Relaxed structures from a DFT study of interstitial S inside the layer in free-standing monolayer WS2 (2H) under 2% biaxial tension

They can include metastable forms and reference structures, such as a clean host or a free molecule. Learned potentials proposed many of the starting structures, and made any amorphous part.

A slab (S73W36, charge -1, net moment 3 μB), relaxed in HSE06:
109
Lattice="19.3326 0 0 -9.6663 16.7425 0 0 0 19" pbc="T T F"
S -7.585 15.541 7.616
S -0.008 2.118 7.928
S 1.622 4.788 7.93
S -1.625 4.853 7.906
S 0.006 7.521 7.948
S -1.6 10.24 7.949
S 1.601 10.238 7.949
S 6.33 12.944 7.93
S -3.156 12.984 7.94
S -0.002 13.008 7.949
S 3.156 12.977 7.949
S 4.651 15.724 7.907
S 7.828 15.69 7.928
S 3.177 1.816 8.015
S 16.186 1.817 8.031
S 6.445 1.865 7.959
S 9.669 1.866 7.961
S 12.897 1.859 7.966
S 4.831 4.645 7.968
S 11.28 4.649 7.963
S 14.505 4.643 7.966
S 8.057 4.652 7.962
S 6.45 7.438 7.961
S 9.666 7.439 7.962
S 12.885 7.436 7.961
S -3.233 7.49 7.953
S 3.231 7.472 7.955
S -4.807 10.209 7.953
S 4.811 10.208 7.955
S 8.059 10.237 7.968
S 11.274 10.228 7.959
S -6.327 12.931 7.964
S 9.682 13.083 8.015
S -4.696 15.756 7.964
S -1.578 15.801 7.953
S 1.564 15.798 7.953
W 9.661 -0.001 9.498
W 18.345 0.57 9.501
W 4.83 2.775 9.498
W 8.057 2.792 9.498
W 11.282 2.789 9.498
W 14.521 2.778 9.498
W 1.623 3 9.498
W -1.577 3.11 9.498
W 3.23 5.632 9.498
W 6.445 5.58 9.498
W 9.669 5.579 9.498
W 12.892 5.578 9.498
W -3.237 5.656 9.498
W -0.004 5.701 9.498
W -4.834 8.376 9.498
W -1.611 8.41 9.497
W 1.616 8.407 9.498
W 4.835 8.37 9.498
W 8.057 8.371 9.498
W 11.277 8.369 9.498
W -6.408 11.102 9.498
W -3.194 11.148 9.498
W 3.194 11.139 9.498
W 6.404 11.129 9.498
W 0 11.162 9.497
W 9.678 11.172 9.498
W 7.879 13.837 9.499
W -7.864 13.938 9.499
W -4.722 13.888 9.498
W -1.585 13.935 9.498
W 1.577 13.933 9.498
W 4.727 13.895 9.498
S -8.682 16.174 9.497
W -6.336 16.584 9.499
W 6.184 16.554 9.498
W -3.153 16.741 9.498
W 3.15 16.718 9.498
S 3.178 1.816 10.982
S 16.187 1.816 10.965
S 6.446 1.865 11.037
S 9.669 1.866 11.035
S 12.897 1.859 11.03
S 4.831 4.645 11.028
S 11.28 4.649 11.033
S 14.505 4.643 11.03
S 8.057 4.652 11.034
S 6.45 7.438 11.035
S 9.666 7.439 11.034
S 12.885 7.436 11.035
S -3.233 7.49 11.042
S 0.006 7.521 11.047
S 3.231 7.472 11.04
S -4.806 10.209 11.043
S -1.6 10.24 11.046
S 1.601 10.238 11.046
S 4.81 10.208 11.04
S 8.059 10.236 11.028
S 11.274 10.228 11.037
S -6.326 12.93 11.032
S -0.002 13.008 11.046
S 3.156 12.977 11.047
S 9.682 13.082 10.982
S -4.695 15.756 11.032
S -1.578 15.801 11.043
S 1.564 15.797 11.043
S -0.007 2.121 11.071
S 1.622 4.789 11.066
S -1.625 4.854 11.089
S 6.33 12.943 11.066
S -3.156 12.984 11.055
S 4.651 15.723 11.089
S 7.826 15.688 11.07
S -7.581 15.539 11.384

A slab (S73W36, charge -2), relaxed in r2SCAN+rVV10:
109
Lattice="19.4003 0 0 -9.7001 16.8011 0 0 0 19" pbc="T T F"
S 12.839 1.922 7.538
S 9.609 1.897 7.617
S 16.108 2.002 7.555
S -1.587 4.704 7.643
S 11.246 4.732 7.617
S 14.52 4.753 7.572
S -3.198 7.486 7.637
S 0.001 13.028 7.637
S 3.217 13.024 7.643
S 1.528 15.851 7.572
S 4.704 15.851 7.555
S 7.874 15.989 7.583
S 0.011 1.879 7.726
S 6.387 1.868 7.741
S 8.019 4.704 7.707
S 0.054 7.444 7.694
S 9.659 7.536 7.742
S 12.928 7.517 7.653
S -1.576 10.244 7.667
S 1.664 10.233 7.694
S -4.821 10.273 7.723
S -3.223 13.04 7.722
S 6.463 13.052 7.726
S -1.662 15.848 7.653
S 1.642 4.6 7.789
S 4.819 4.639 7.789
S 3.271 7.446 7.763
S 6.476 7.508 7.789
S 4.921 10.279 7.789
S 3.185 1.737 7.913
S 11.325 10.332 7.876
S 8.172 10.374 7.913
S -4.901 15.828 7.876
S -6.456 13.062 7.964
S 9.761 13.166 8.248
S -8.138 15.767 8.248
W 9.669 0.008 9.146
W 12.821 0.038 9.079
W 15.93 0.137 9.081
W 11.258 2.834 9.121
W 14.461 2.879 9.079
W 12.911 5.624 9.146
W 8.05 2.815 9.223
W 17.734 2.856 9.178
W -3.239 5.616 9.155
W -0.004 5.595 9.249
W 9.671 5.623 9.223
W -4.806 8.37 9.207
W -1.58 8.382 9.207
W -3.157 11.157 9.246
W 0.035 11.179 9.207
W 3.236 11.207 9.249
W -1.568 13.978 9.207
W 1.601 13.999 9.155
W 4.777 14.016 9.178
W 18.984 0.046 9.273
W 3.226 5.593 9.322
W 6.449 5.611 9.3
W 1.637 8.389 9.261
W 4.853 8.411 9.322
W 11.356 8.366 9.271
W 7.836 14.339 9.273
W -3.183 16.785 9.271
W 1.57 2.766 9.376
W 4.824 2.783 9.352
W 8.086 8.433 9.352
W -6.343 11.125 9.387
W 6.473 11.258 9.376
W -4.722 13.933 9.386
W 9.814 11.157 9.584
W -6.372 16.725 9.584
W -7.809 13.843 9.82
S 12.87 1.904 10.627
S 16.012 1.99 10.643
S 4.666 15.941 10.643
S 9.701 1.874 10.699
S -1.672 4.682 10.74
S 11.311 4.663 10.699
S 14.511 4.685 10.667
S -3.201 7.429 10.732
S 0.05 13.059 10.732
S 3.193 13.108 10.74
S 9.668 14.954 10.736
S 1.582 15.893 10.667
S -0.153 1.874 10.822
S 6.505 1.862 10.819
S 8.092 4.662 10.788
S 9.724 7.437 10.819
S 12.987 7.407 10.75
S 0.001 7.459 10.783
S 3.22 7.475 10.847
S -4.698 10.148 10.823
S -1.544 10.226 10.765
S 1.625 10.272 10.783
S -3.054 12.996 10.823
S 6.385 13.197 10.823
S -1.537 15.852 10.75
S 7.563 16.169 10.817
S 1.573 4.679 10.852
S 4.848 4.673 10.865
S 6.46 7.466 10.865
S 11.484 10.082 10.922
S 4.818 10.3 10.852
S -4.605 15.816 10.922
S 3.222 1.891 10.962
S 8.057 10.265 10.963
S -6.083 12.846 11.071
S 10.259 12.567 11.462
S -7.37 15.635 11.461

A slab (S73W36, charge -2), relaxed in HSE06:
109
Lattice="19.3326 0 0 -9.6663 16.7425 0 0 0 19" pbc="T T F"
S 12.791 1.917 7.541
S 9.572 1.892 7.619
S 16.049 1.997 7.558
S -1.584 4.691 7.645
S 11.203 4.717 7.619
S 14.466 4.739 7.574
S -3.19 7.463 7.641
S -0.003 12.984 7.641
S 3.201 12.978 7.645
S 1.518 15.797 7.574
S 4.684 15.797 7.558
S 7.843 15.935 7.591
S 0.009 1.873 7.731
S 6.36 1.863 7.745
S 7.988 4.689 7.709
S 0.051 7.419 7.698
S 9.622 7.512 7.745
S 12.879 7.494 7.657
S -4.807 10.239 7.729
S -1.574 10.21 7.672
S 1.656 10.198 7.698
S -3.216 12.996 7.729
S 6.437 13.008 7.731
S -1.661 15.794 7.657
S 1.634 4.581 7.795
S 4.8 4.624 7.792
S 3.257 7.421 7.768
S 6.45 7.483 7.792
S 4.905 10.247 7.795
S 3.172 1.73 7.918
S 8.143 10.34 7.918
S 11.282 10.299 7.882
S -4.89 15.775 7.882
S -6.434 13.016 7.97
S 9.734 13.125 8.252
S -8.111 15.702 8.252
W 9.632 0.009 9.144
W 12.772 0.039 9.077
W 15.872 0.138 9.081
W 11.216 2.826 9.118
W 14.407 2.872 9.077
W 12.863 5.606 9.144
W 8.019 2.807 9.221
W 17.666 2.85 9.175
W -3.231 5.598 9.153
W -0.007 5.576 9.248
W 9.634 5.604 9.221
W -4.792 8.343 9.207
W -1.577 8.354 9.207
W -3.148 11.119 9.248
W 0.032 11.141 9.207
W 3.223 11.17 9.248
W -1.566 13.931 9.207
W 1.591 13.952 9.153
W 4.754 13.97 9.175
W 18.92 0.043 9.274
W 3.213 5.573 9.322
W 6.424 5.592 9.299
W 11.313 8.339 9.27
W 1.629 8.361 9.261
W 4.835 8.383 9.322
W 7.812 14.287 9.274
W -3.176 16.728 9.27
W 1.564 2.755 9.378
W 4.804 2.775 9.351
W 8.054 8.404 9.351
W -6.323 11.086 9.389
W 6.451 11.221 9.378
W -4.707 13.885 9.389
W 9.774 11.118 9.582
W -6.352 16.671 9.582
W -7.78 13.793 9.821
S 12.822 1.898 10.62
S 15.952 1.983 10.636
S 4.647 15.888 10.636
S 9.665 1.868 10.692
S 11.269 4.648 10.692
S -1.671 4.668 10.734
S 14.457 4.67 10.66
S -3.193 7.404 10.727
S 12.938 7.382 10.744
S 0.047 13.015 10.727
S 3.177 13.066 10.734
S 9.638 14.899 10.728
S -1.535 15.799 10.744
S 1.574 15.839 10.66
S -0.166 1.872 10.816
S 6.481 1.857 10.812
S 8.062 4.647 10.782
S 1.564 4.663 10.847
S -0.002 7.434 10.778
S 9.687 7.411 10.812
S 3.206 7.45 10.842
S -4.684 10.113 10.82
S -1.541 10.191 10.761
S 1.616 10.237 10.778
S 4.799 10.266 10.847
S -3.045 12.952 10.82
S 6.351 13.16 10.816
S 7.538 16.111 10.808
S 4.829 4.659 10.859
S 6.435 7.44 10.859
S 11.438 10.047 10.917
S -4.593 15.765 10.917
S 3.212 1.887 10.959
S 8.027 10.227 10.959
S -6.059 12.8 11.07
S 10.227 12.522 11.459
S -7.341 15.577 11.459

A slab (S73W36), relaxed in r2SCAN+rVV10:
109
Lattice="19.4003 0 0 -9.7001 16.8011 0 0 0 19" pbc="T T F"
S 8.084 15.868 7.017
S 0.003 1.865 8.888
S 3.233 1.866 8.888
S 6.467 1.867 8.883
S 9.701 1.867 8.884
S 12.935 1.866 8.888
S 16.164 1.865 8.889
S -1.616 4.663 8.886
S 1.618 4.667 8.883
S 4.851 4.666 8.883
S 8.084 4.667 8.884
S 11.317 4.666 8.884
S 14.55 4.667 8.883
S -3.233 7.467 8.88
S 0.001 7.467 8.88
S 3.235 7.467 8.882
S 6.468 7.467 8.884
S 9.7 7.467 8.884
S 12.933 7.467 8.882
S -4.85 10.267 8.88
S -1.616 10.267 8.88
S 1.618 10.268 8.881
S 4.85 10.267 8.884
S 8.084 10.268 8.888
S 11.317 10.266 8.883
S -6.469 13.069 8.886
S -3.233 13.068 8.88
S 0.001 13.068 8.881
S 3.237 13.07 8.886
S 6.47 13.066 8.889
S 9.697 13.066 8.889
S -8.083 15.871 8.889
S -4.849 15.868 8.883
S -1.616 15.868 8.882
S 1.616 15.868 8.884
S 4.851 15.871 8.889
S 8.084 15.868 8.95
W 0.034 0.02 10.446
W 6.468 0 10.425
W 9.7 0 10.425
W 16.133 0.019 10.446
W -1.616 2.797 10.431
W 1.615 2.805 10.429
W 4.851 2.801 10.426
W 8.084 2.8 10.425
W 11.316 2.801 10.427
W 14.553 2.805 10.43
W -3.234 5.602 10.424
W 0.002 5.602 10.424
W 3.235 5.601 10.425
W 6.467 5.6 10.425
W 9.701 5.6 10.425
W 12.933 5.601 10.425
W -4.849 8.401 10.423
W -1.616 8.4 10.422
W 1.617 8.401 10.423
W 4.851 8.4 10.425
W 8.084 8.399 10.427
W 11.317 8.4 10.425
W -6.466 11.199 10.424
W -3.233 11.201 10.422
W 0.001 11.201 10.422
W 3.233 11.199 10.425
W 6.462 11.2 10.43
W 9.706 11.2 10.43
W -8.085 14.002 10.43
W -4.848 14.001 10.424
W -1.616 14 10.423
W 1.615 14.001 10.425
W 4.853 14.002 10.431
W 8.084 13.962 10.446
W -6.463 16.797 10.429
W 3.231 16.797 10.43
S 8.084 15.868 11.947
S 0.004 1.883 11.983
S 3.235 1.867 11.968
S 6.468 1.867 11.967
S 9.7 1.867 11.968
S 12.933 1.868 11.969
S 16.164 1.883 11.983
S -1.616 4.67 11.966
S 1.618 4.672 11.968
S 4.851 4.668 11.967
S 8.084 4.667 11.967
S 11.317 4.668 11.968
S 14.55 4.672 11.969
S -3.232 7.469 11.965
S 0 7.469 11.965
S 3.233 7.468 11.966
S 6.467 7.466 11.968
S 9.701 7.466 11.968
S 12.935 7.468 11.966
S -4.848 10.267 11.965
S -1.616 10.267 11.963
S 1.616 10.267 11.965
S 4.846 10.264 11.969
S 8.084 10.266 11.969
S 11.322 10.264 11.968
S -6.463 13.066 11.966
S -3.232 13.066 11.965
S -0.001 13.066 11.965
S 3.231 13.066 11.966
S 6.455 13.056 11.983
S 9.713 13.056 11.983
S -8.067 15.862 11.983
S -4.844 15.866 11.968
S -1.616 15.867 11.966
S 1.612 15.866 11.969
S 4.835 15.863 11.983

A slab (S73W36), relaxed in HSE06:
109
Lattice="19.3326 0 0 -9.6663 16.7425 0 0 0 19" pbc="T T F"
S 8.053 15.814 7.018
S 0.004 1.861 8.898
S 3.223 1.86 8.899
S 6.445 1.861 8.896
S 9.667 1.861 8.896
S 12.89 1.86 8.9
S 16.108 1.861 8.898
S -1.611 4.648 8.897
S 4.834 4.65 8.896
S 1.612 4.652 8.895
S 8.056 4.65 8.897
S 11.277 4.65 8.896
S 14.499 4.652 8.896
S -3.222 7.441 8.894
S 0 7.441 8.893
S 3.223 7.441 8.895
S 6.445 7.44 8.896
S 9.666 7.441 8.896
S 12.888 7.441 8.895
S -4.833 10.232 8.894
S -1.61 10.232 8.894
S 1.612 10.232 8.893
S 4.833 10.23 8.895
S 8.055 10.231 8.899
S 11.278 10.23 8.896
S -6.446 13.023 8.897
S -3.221 13.022 8.894
S 0.001 13.022 8.893
S 3.225 13.024 8.897
S 6.446 13.018 8.898
S 9.666 13.018 8.898
S -8.052 15.815 8.898
S -4.831 15.812 8.896
S -1.61 15.813 8.895
S 1.61 15.813 8.896
S 4.831 15.815 8.897
S 8.055 15.812 8.952
W 0.032 0.018 10.446
W 6.446 0 10.433
W 9.666 0 10.433
W 16.079 0.018 10.446
W -1.61 2.788 10.436
W 1.609 2.795 10.436
W 4.835 2.791 10.434
W 8.056 2.79 10.434
W 11.277 2.791 10.434
W 14.502 2.795 10.436
W -3.223 5.582 10.432
W 0.002 5.582 10.432
W 3.223 5.581 10.433
W 6.445 5.581 10.434
W 9.667 5.581 10.434
W 12.888 5.582 10.433
W -4.832 8.372 10.431
W -1.611 8.371 10.431
W 1.611 8.372 10.431
W 4.834 8.37 10.433
W 8.055 8.37 10.435
W 11.277 8.37 10.433
W -6.443 11.16 10.432
W -3.221 11.162 10.431
W 0.001 11.162 10.43
W 3.222 11.16 10.432
W 6.439 11.161 10.436
W 9.671 11.161 10.436
W 8.056 13.915 10.447
W -8.057 13.953 10.436
W -4.831 13.952 10.432
W -1.61 13.951 10.431
W 1.61 13.953 10.432
W 4.836 13.953 10.436
W -6.441 16.738 10.436
W 3.22 16.738 10.436
S 8.056 15.812 11.945
S 0.004 1.875 11.982
S 3.223 1.861 11.971
S 6.445 1.86 11.971
S 9.667 1.86 11.971
S 12.889 1.861 11.971
S 16.108 1.875 11.982
S -1.611 4.653 11.968
S 1.612 4.655 11.971
S 4.834 4.651 11.971
S 8.056 4.65 11.971
S 11.278 4.651 11.971
S 14.499 4.656 11.971
S -3.221 7.442 11.969
S 0 7.442 11.968
S 3.221 7.441 11.969
S 6.444 7.44 11.971
S 9.667 7.44 11.971
S 12.89 7.442 11.97
S -4.831 10.231 11.969
S -1.61 10.232 11.967
S 1.61 10.231 11.968
S 4.83 10.229 11.971
S 8.055 10.23 11.971
S 11.281 10.228 11.971
S -6.441 13.021 11.969
S -3.22 13.021 11.969
S 0 13.021 11.968
S 3.221 13.021 11.968
S 6.433 13.012 11.982
S 9.678 13.011 11.982
S -8.041 15.808 11.982
S -4.828 15.811 11.971
S -1.61 15.811 11.969
S 1.608 15.811 11.971
S 4.82 15.807 11.982

A slab (S73W36, charge +2), relaxed in HSE06:
109
Lattice="19.3326 0 0 -9.6663 16.7425 0 0 0 19" pbc="T T F"
S 0 2.043 7.887
S -6.286 12.93 7.887
S 6.287 12.931 7.888
S 3.245 1.902 7.967
S 6.459 1.869 7.972
S 9.666 1.865 7.971
S 12.874 1.869 7.972
S 16.088 1.902 7.967
S 8.06 4.648 7.971
S 11.273 4.648 7.971
S -1.625 4.706 7.967
S 1.625 4.706 7.967
S 4.844 4.665 7.968
S 14.489 4.665 7.968
S -3.215 7.445 7.968
S 3.216 7.445 7.969
S 6.438 7.425 7.968
S 9.666 7.424 7.972
S 12.895 7.425 7.968
S 0 7.457 7.969
S -4.792 10.192 7.967
S -1.597 10.224 7.969
S 1.598 10.224 7.969
S 4.793 10.192 7.967
S 8.03 10.19 7.967
S 11.302 10.19 7.967
S 9.666 12.904 7.954
S -3.167 13.006 7.967
S 0 13.014 7.969
S 3.168 13.006 7.967
S -4.785 15.811 7.967
S -1.593 15.815 7.968
S 1.594 15.815 7.969
S 4.785 15.811 7.967
S -7.953 15.871 7.954
S 7.953 15.87 7.954
W 3.3 0.045 9.5
W 6.471 0.002 9.508
W 9.666 0.007 9.512
W 12.861 0.003 9.508
W 16.033 0.044 9.5
W 0 0.339 9.494
W 4.849 2.813 9.508
W 8.062 2.794 9.512
W 11.27 2.794 9.512
W 14.484 2.813 9.508
W -1.612 2.857 9.504
W 1.612 2.857 9.504
W -3.235 5.601 9.512
W 0 5.612 9.511
W 3.235 5.601 9.512
W 6.451 5.577 9.512
W 9.666 5.572 9.512
W 12.882 5.577 9.512
W -4.822 8.35 9.512
W 4.822 8.35 9.512
W 8.044 8.346 9.508
W 11.289 8.346 9.508
W -1.607 8.374 9.515
W 1.607 8.374 9.515
W -6.387 11.127 9.504
W -3.195 11.146 9.512
W 3.195 11.146 9.512
W 6.388 11.127 9.504
W 9.666 11.072 9.5
W 0 11.157 9.515
W -7.762 13.782 9.494
W 7.763 13.783 9.494
W -4.775 13.92 9.504
W 4.776 13.92 9.504
W -1.587 13.953 9.512
W 1.587 13.953 9.512
S 9.667 14.883 9.487
S 3.241 1.896 11.041
S 6.455 1.866 11.048
S 12.878 1.867 11.048
S 16.092 1.896 11.04
S 9.667 7.428 11.048
S 8.034 10.197 11.041
S 11.299 10.197 11.041
S 9.666 12.912 11.033
S -4.793 15.811 11.041
S 4.793 15.811 11.041
S -7.96 15.867 11.033
S 7.96 15.867 11.033
S 9.666 1.865 11.054
S 0 2.033 11.113
S 8.06 4.648 11.054
S 11.273 4.648 11.054
S -1.624 4.698 11.051
S 1.625 4.698 11.051
S 4.843 4.661 11.053
S 14.49 4.661 11.053
S -3.218 7.443 11.058
S 3.218 7.444 11.058
S 6.44 7.427 11.054
S 12.893 7.427 11.054
S 0 7.453 11.059
S -4.799 10.196 11.051
S -1.6 10.225 11.059
S 1.601 10.225 11.059
S 4.799 10.196 11.051
S -6.295 12.936 11.113
S 6.296 12.936 11.113
S -3.175 13.01 11.051
S 0 13.017 11.058
S 3.175 13.01 11.051
S -1.597 15.816 11.054
S 1.597 15.816 11.054

A slab (S73W36, charge +1, net moment 1 μB), relaxed in HSE06:
109
Lattice="19.3326 0 0 -9.6663 16.7425 0 0 0 19" pbc="T T F"
S 9.668 1.861 7.85
S 8.059 4.649 7.85
S 11.278 4.649 7.85
S 0.002 1.947 7.902
S 3.225 1.881 7.917
S 6.448 1.861 7.868
S 12.888 1.861 7.868
S 16.111 1.881 7.918
S -1.613 4.671 7.888
S 1.617 4.671 7.888
S 4.837 4.659 7.861
S 14.499 4.659 7.861
S -3.214 7.443 7.86
S 0.002 7.446 7.863
S 3.218 7.443 7.86
S 6.439 7.434 7.861
S 9.668 7.438 7.868
S 12.897 7.434 7.861
S -4.814 10.216 7.887
S -1.604 10.227 7.863
S 1.608 10.227 7.863
S 4.817 10.216 7.887
S 8.039 10.219 7.918
S 11.297 10.219 7.918
S -6.366 12.977 7.901
S -3.199 13.013 7.887
S 0.002 13.014 7.86
S 3.203 13.013 7.887
S 6.37 12.977 7.901
S -4.812 15.802 7.918
S -1.6 15.808 7.861
S 1.604 15.808 7.861
S 4.815 15.802 7.918
S 9.668 12.974 8.083
S -8.013 15.835 8.083
S 8.017 15.835 8.083
W 6.482 0.001 9.415
W 9.668 0.004 9.395
W 12.854 0.001 9.416
W 4.855 2.82 9.416
W 8.065 2.794 9.392
W 11.271 2.794 9.392
W 14.481 2.82 9.416
W -3.231 5.601 9.408
W 0.002 5.611 9.419
W 3.235 5.601 9.408
W 6.45 5.577 9.395
W 9.668 5.571 9.392
W 12.886 5.577 9.395
W 8.041 8.338 9.416
W 11.296 8.338 9.415
W -4.818 8.35 9.408
W -1.604 8.373 9.403
W 1.608 8.373 9.403
W 4.822 8.35 9.408
W -3.193 11.145 9.419
W 3.196 11.145 9.419
W 0.002 11.155 9.403
W -1.586 13.95 9.408
W 1.589 13.95 9.408
W 3.328 0.059 9.487
W 16.008 0.059 9.487
W -1.609 2.854 9.465
W 1.613 2.854 9.465
W 9.668 11.041 9.487
W -6.386 11.129 9.464
W 6.389 11.129 9.465
W -4.775 13.918 9.464
W 4.779 13.918 9.465
W 0.002 0.313 9.599
W -7.781 13.794 9.599
W 7.785 13.794 9.599
S 9.668 14.881 10.064
S 6.474 1.875 10.942
S 9.668 1.866 10.931
S 12.862 1.875 10.942
S 8.063 4.646 10.931
S 11.273 4.646 10.931
S 4.852 4.674 10.947
S 14.484 4.675 10.947
S -3.212 7.445 10.948
S 3.216 7.445 10.948
S 6.433 7.413 10.947
S 9.668 7.408 10.943
S 12.903 7.413 10.947
S 0.002 13.011 10.948
S -1.579 15.814 10.947
S 1.583 15.814 10.947
S 3.277 1.942 10.99
S 16.059 1.942 10.99
S -1.627 4.724 10.969
S 1.631 4.724 10.969
S 0.002 7.461 10.951
S 8.012 10.144 10.989
S 11.325 10.144 10.989
S -4.776 10.177 10.969
S -1.591 10.22 10.951
S 1.594 10.22 10.951
S 4.779 10.177 10.969
S -3.146 12.999 10.969
S 3.15 12.999 10.969
S -4.733 15.816 10.989
S 4.737 15.816 10.989
S 0.002 2.095 11.114
S -6.238 12.903 11.114
S 6.241 12.903 11.114
S -7.789 15.964 11.15
S 7.793 15.964 11.15
S 9.668 12.716 11.15

A slab (S73W36), relaxed in HSE06:
109
Lattice="19.3326 0 0 -9.6663 16.7425 0 0 0 19" pbc="T T F"
S -7.492 15.488 7.618
S -0.048 2.129 7.909
S -1.638 4.83 7.912
S -3.139 12.974 7.939
S 3.182 12.982 7.95
S 4.665 15.746 7.912
S 7.799 15.719 7.909
S 3.163 1.828 8.005
S 16.132 1.848 8.021
S 6.45 1.855 7.955
S 9.664 1.864 7.96
S 12.878 1.866 7.963
S 4.837 4.626 7.968
S 1.618 4.739 7.955
S 8.056 4.65 7.96
S 11.272 4.654 7.962
S 14.489 4.657 7.963
S 6.457 7.434 7.958
S 9.667 7.441 7.961
S 12.884 7.442 7.961
S -3.227 7.482 7.953
S 0.015 7.496 7.95
S 3.241 7.451 7.957
S -4.791 10.202 7.953
S -1.582 10.228 7.95
S 1.621 10.225 7.95
S 4.833 10.21 7.957
S 8.078 10.24 7.969
S 11.285 10.229 7.955
S -6.315 12.915 7.971
S 0.018 12.999 7.95
S 6.37 12.972 7.954
S 9.665 13.09 8.005
S -4.675 15.753 7.971
S -1.564 15.791 7.952
S 1.574 15.796 7.952
W 18.463 0.502 9.501
W 4.83 2.754 9.498
W 8.053 2.79 9.498
W 11.27 2.793 9.498
W 14.49 2.796 9.498
W 1.595 2.918 9.498
W -1.608 3.076 9.498
W -3.244 5.648 9.498
W 3.236 5.603 9.498
W 6.448 5.575 9.498
W 9.665 5.582 9.498
W 12.882 5.586 9.498
W -0.01 5.67 9.498
W -4.827 8.372 9.498
W -1.601 8.394 9.498
W 1.628 8.388 9.498
W 4.848 8.362 9.498
W 8.062 8.37 9.498
W 11.276 8.374 9.498
W -6.396 11.086 9.498
W -3.177 11.14 9.498
W 3.216 11.138 9.498
W 6.432 11.138 9.498
W 0.02 11.15 9.498
W 9.696 11.183 9.499
W -7.857 13.935 9.5
W -4.702 13.876 9.499
W -1.57 13.924 9.498
W 1.596 13.932 9.498
W 4.75 13.915 9.498
W 7.936 13.902 9.499
S -8.681 16.175 9.499
W -6.329 16.58 9.499
W 6.198 16.597 9.498
W -3.132 16.739 9.498
W 0.003 16.737 9.498
W 3.152 16.728 9.498
S 3.163 1.829 10.993
S 16.133 1.847 10.976
S 6.451 1.855 11.041
S 9.664 1.864 11.035
S 12.878 1.866 11.034
S 4.837 4.627 11.027
S 1.618 4.74 11.041
S 8.056 4.65 11.035
S 11.272 4.654 11.035
S 14.489 4.657 11.034
S 6.457 7.434 11.037
S 9.667 7.441 11.035
S 12.884 7.442 11.036
S -3.227 7.482 11.044
S 0.015 7.496 11.046
S 3.241 7.452 11.038
S -4.791 10.202 11.044
S -1.582 10.228 11.045
S 1.621 10.225 11.045
S 4.833 10.21 11.038
S 8.078 10.24 11.028
S 11.285 10.228 11.042
S -6.314 12.914 11.027
S 0.018 12.999 11.045
S 3.182 12.981 11.045
S 6.37 12.971 11.042
S 9.664 13.09 10.993
S -4.674 15.754 11.026
S -1.564 15.791 11.043
S 1.573 15.796 11.043
S -0.047 2.13 11.089
S -1.638 4.83 11.085
S -3.138 12.974 11.058
S 4.664 15.745 11.085
S 7.798 15.717 11.089
S -7.489 15.486 11.382

A slab (S73W36), relaxed in HSE06:
109
Lattice="19.3326 0 0 -9.6663 16.7425 0 0 0 19" pbc="T T F"
S 6.438 1.856 7.817
S 9.667 1.856 7.786
S 12.896 1.856 7.817
S 4.821 4.663 7.815
S 8.052 4.653 7.786
S 11.282 4.653 7.786
S 14.512 4.663 7.816
S -3.211 7.447 7.833
S 0 7.439 7.843
S 3.211 7.447 7.832
S 6.427 7.445 7.815
S 9.667 7.449 7.817
S 12.906 7.446 7.816
S -1.613 10.232 7.843
S 1.613 10.232 7.842
S 0 13.009 7.832
S -1.606 15.795 7.815
S 1.607 15.795 7.815
S 3.2 1.876 7.91
S 16.132 1.877 7.911
S -1.602 4.643 7.883
S 1.602 4.643 7.883
S -4.835 10.243 7.883
S 4.835 10.243 7.882
S 8.031 10.242 7.91
S 11.303 10.242 7.911
S -3.233 13.018 7.883
S 3.233 13.018 7.882
S -4.83 15.785 7.91
S 4.83 15.786 7.91
S -0.001 1.858 7.982
S -6.446 13.022 7.982
S 6.446 13.023 7.982
S 9.667 13.032 8.231
S -8.064 15.807 8.23
S 8.065 15.807 8.231
W 9.666 0.002 9.339
W 8.064 2.795 9.326
W 11.269 2.796 9.326
W 6.446 5.579 9.339
W 9.667 5.57 9.326
W 12.887 5.58 9.34
W 6.491 0.001 9.374
W 12.842 0.001 9.374
W 4.857 2.83 9.373
W 14.476 2.83 9.375
W -3.23 5.601 9.379
W 0 5.608 9.407
W 3.231 5.601 9.378
W 8.033 8.331 9.374
W 11.3 8.331 9.374
W -4.82 8.354 9.379
W -1.606 8.374 9.379
W 1.606 8.374 9.378
W 4.82 8.354 9.378
W -3.198 11.148 9.407
W 3.198 11.148 9.406
W 0 11.155 9.378
W -1.589 13.949 9.378
W 1.59 13.949 9.378
W 3.364 0.082 9.5
W 15.969 0.082 9.5
W -1.608 2.845 9.486
W 1.608 2.845 9.485
W 9.666 10.997 9.5
W -6.395 11.137 9.486
W 6.396 11.137 9.485
W -4.787 13.922 9.485
W 4.787 13.922 9.485
W 0.001 0.267 9.758
W -7.823 13.819 9.758
W 7.825 13.818 9.758
S 9.667 14.882 10.604
S 6.487 1.885 10.888
S 9.666 1.872 10.865
S 12.846 1.885 10.889
S 8.065 4.645 10.865
S 11.267 4.645 10.866
S 4.862 4.682 10.902
S 14.471 4.682 10.903
S -3.216 7.445 10.918
S 3.216 7.444 10.917
S 6.431 7.4 10.902
S 9.666 7.391 10.889
S 12.902 7.4 10.903
S 0 7.466 10.929
S -1.589 10.219 10.929
S 1.589 10.219 10.929
S 0 13.015 10.918
S -1.569 15.821 10.902
S 1.569 15.821 10.902
S 3.315 1.974 10.983
S 16.018 1.974 10.984
S -1.635 4.737 10.96
S 1.636 4.737 10.959
S 8.003 10.094 10.984
S 11.329 10.095 10.984
S -4.77 10.168 10.96
S 4.771 10.167 10.959
S -3.135 13 10.959
S 3.136 13 10.959
S -4.688 15.836 10.984
S 4.689 15.835 10.984
S 0.001 2.122 11.171
S 9.666 12.57 11.214
S -6.217 12.891 11.171
S 6.218 12.891 11.17
S -7.664 16.038 11.213
S 7.664 16.038 11.214
